Relaxed structures from a DFT study of gaseous Zn(OH)(dmap); name: (1-dimethylamino-2-propoxo)(hydroxo)zinc

They can include metastable forms and fragments. An ion may have rearranged or come apart. Learned potentials proposed many of the starting structures.

The neutral form of Zn(OH)(dmap) (5 C, 13 H, 1 N, 2 O and 1 Zn atoms, singlet), relaxed in ωB97X-D3(BJ):
22
pbc="F F F"
Zn 1.613 0.085 -1.092
O 3.111 -0.917 -1.197
H 3.765 -0.625 -1.837
O 0.353 1.379 -1.414
C -0.697 1.37 -0.487
C -1.977 1.9 -1.128
C -0.933 -0.051 0.063
N 0.34 -0.677 0.468
C 0.27 -2.14 0.503
C 0.832 -0.152 1.748
H -0.454 2.033 0.373
H -2.259 1.268 -1.985
H -2.814 1.921 -0.41
H -1.809 2.921 -1.5
H -1.355 -0.664 -0.749
H -1.655 -0.048 0.902
H -0.061 -2.517 -0.475
H -0.434 -2.495 1.279
H 1.271 -2.545 0.707
H 0.922 0.942 1.697
H 0.147 -0.411 2.577
H 1.825 -0.576 1.957

The cation of Zn(OH)(dmap) (5 C, 13 H, 1 N, 2 O and 1 Zn atoms, charge +1, doublet), relaxed in ωB97X-D3(BJ):
22
pbc="F F F"
Zn -0.214 2.075 -2.134
O -0.651 3.098 -3.487
H -0.255 3.974 -3.536
O 0.186 0.875 -0.856
C -0.653 0.599 0.221
C -2.115 0.961 -0.02
C -0.559 -0.938 0.527
N 0.807 -1.31 0.75
C 1.599 -1.762 -0.366
C 1.457 -0.98 1.997
H -0.293 1.124 1.128
H -2.505 0.439 -0.909
H -2.754 0.71 0.841
H -2.205 2.049 -0.18
H -0.947 -1.497 -0.336
H -1.145 -1.164 1.43
H 1.617 -0.929 -1.095
H 1.104 -2.623 -0.843
H 2.612 -2.024 -0.041
H 0.714 -0.733 2.764
H 2.078 -1.83 2.32
H 2.124 -0.114 1.827

The anion of Zn(OH)(dmap) (5 C, 13 H, 1 N, 2 O and 1 Zn atoms, charge -1, doublet), relaxed in ωB97X-D3(BJ):
22
pbc="F F F"
Zn 1.937 0.414 -0.88
O 1.59 -0.991 -2.169
H 2.418 -1.235 -2.594
O 0.589 1.828 -0.699
C -0.654 1.397 -0.285
C -1.746 1.749 -1.306
C -0.685 -0.127 -0.03
N 0.516 -0.576 0.678
C 0.634 -2.026 0.676
C 0.627 -0.013 2.012
H -0.948 1.898 0.674
H -1.51 1.276 -2.274
H -2.75 1.417 -0.978
H -1.769 2.841 -1.457
H -0.69 -0.649 -1.001
H -1.604 -0.415 0.531
H 0.672 -2.37 -0.368
H -0.209 -2.513 1.215
H 1.578 -2.316 1.165
H 0.668 1.083 1.948
H -0.227 -0.31 2.661
H 1.562 -0.361 2.478
